Relaxed structures from a DFT study of a free-standing (0001) film of 6 cation layers cut from wurtzite (P63mc) AlN; 2×2 cell, with 3 × (OH⁻ added on the positive face and H⁺ added on the negative face) per 33 Å² cell

They can include metastable forms, forms that only their symmetry keeps from distorting, and reference structures, such as a clean host or a free molecule. Many lattices were held, and may come from another functional. Learned potentials proposed many of the starting structures, and made any amorphous part.

A film (24 Al, 6 H, 24 N and 3 O atoms), relaxed in r2SCAN+rVV10:
57
Lattice="6.2034 0 0 3.1017 5.3723 0 0 0 30.3" pbc="T T F"
H 1.539 0.936 6.993
H 4.663 0.935 6.993
H 6.203 3.6 6.994
N 1.551 0.927 8.016
N 4.651 0.927 8.016
N 3.1 3.613 8.039
N 6.202 3.615 8.016
Al 6.202 1.822 8.617
Al 3.101 1.888 8.585
Al 4.594 4.475 8.583
Al 7.811 4.476 8.584
N 3.102 1.806 10.475
N 6.203 1.822 10.474
N 4.666 4.518 10.473
N 7.739 4.518 10.475
Al 1.559 0.922 11.104
Al 4.643 0.923 11.107
Al 3.101 3.613 11.056
Al 6.202 3.624 11.101
N 3.101 3.613 12.948
N 1.55 0.929 12.979
N 4.654 0.929 12.985
N 6.201 3.612 12.975
Al 3.1 1.834 13.588
Al 6.206 1.826 13.597
Al 4.645 4.504 13.582
Al 7.759 4.5 13.582
N 3.101 1.836 15.471
N 6.209 1.826 15.476
N 4.642 4.504 15.459
N 7.756 4.496 15.46
Al 4.65 0.915 16.045
Al 1.559 0.914 16.076
Al 3.102 3.626 16.119
Al 6.193 3.626 16.089
N 1.574 0.907 17.949
N 4.651 0.902 17.902
N 3.095 3.627 18.033
N 6.18 3.63 17.966
Al 3.132 1.805 18.501
Al 6.198 1.809 18.463
Al 7.717 4.519 18.611
Al 4.653 4.517 18.715
O 3.19 1.673 20.294
N 6.204 1.758 20.261
O 7.557 4.618 20.405
N 4.686 4.608 20.647
Al 1.582 1.121 20.963
Al 4.781 0.993 21.185
Al 6.141 3.365 21.245
Al 3.274 3.62 21.689
N 1.611 2.621 22.204
O 4.662 2.561 22.24
N 8.788 5.252 22.622
H 6.286 0.506 23.159
H 1.584 2.509 23.216
H 8.102 4.936 23.307

A film (24 Al, 6 H, 24 N and 3 O atoms), relaxed in r2SCAN+rVV10:
57
Lattice="6.2034 0 0 3.1017 5.3723 0 0 0 30.4" pbc="T T F"
H 1.538 0.907 7.017
H 4.664 0.905 7.017
H 6.204 3.571 7.017
N 1.551 0.898 8.039
N 4.651 0.898 8.039
N 6.203 3.586 8.04
N 3.101 3.584 8.062
Al 6.202 1.794 8.641
Al 3.101 1.86 8.608
Al 4.594 4.447 8.607
Al 7.811 4.447 8.608
N 3.102 1.777 10.497
N 6.203 1.793 10.498
N 4.666 4.489 10.496
N 7.739 4.489 10.498
Al 1.56 0.894 11.126
Al 4.643 0.894 11.129
Al 3.101 3.585 11.078
Al 6.202 3.595 11.124
N 1.55 0.9 13.002
N 4.654 0.899 13.007
N 3.101 3.585 12.97
N 6.201 3.582 12.998
Al 3.1 1.805 13.61
Al 6.206 1.796 13.619
Al 4.645 4.476 13.606
Al 7.759 4.471 13.605
N 3.101 1.808 15.493
N 6.21 1.797 15.498
N 4.643 4.477 15.484
N 7.755 4.466 15.482
Al 1.56 0.887 16.101
Al 4.651 0.886 16.065
Al 3.101 3.598 16.14
Al 6.193 3.597 16.113
N 4.651 0.87 17.92
N 1.577 0.883 17.976
N 6.177 3.598 17.991
N 3.093 3.6 18.055
Al 3.141 1.779 18.523
Al 6.195 1.778 18.488
Al 7.714 4.49 18.632
Al 4.65 4.49 18.741
O 3.218 1.65 20.317
N 6.182 1.717 20.288
O 7.534 4.591 20.428
N 4.675 4.578 20.663
Al 1.589 1.116 20.954
Al 4.787 0.932 21.229
Al 6.173 3.338 21.262
Al 3.227 3.563 21.711
O 1.628 2.597 22.075
N 4.682 2.536 22.387
N 8.757 5.146 22.661
H 6.293 0.345 23.214
H 8.077 4.805 23.341
H 4.767 2.365 23.383
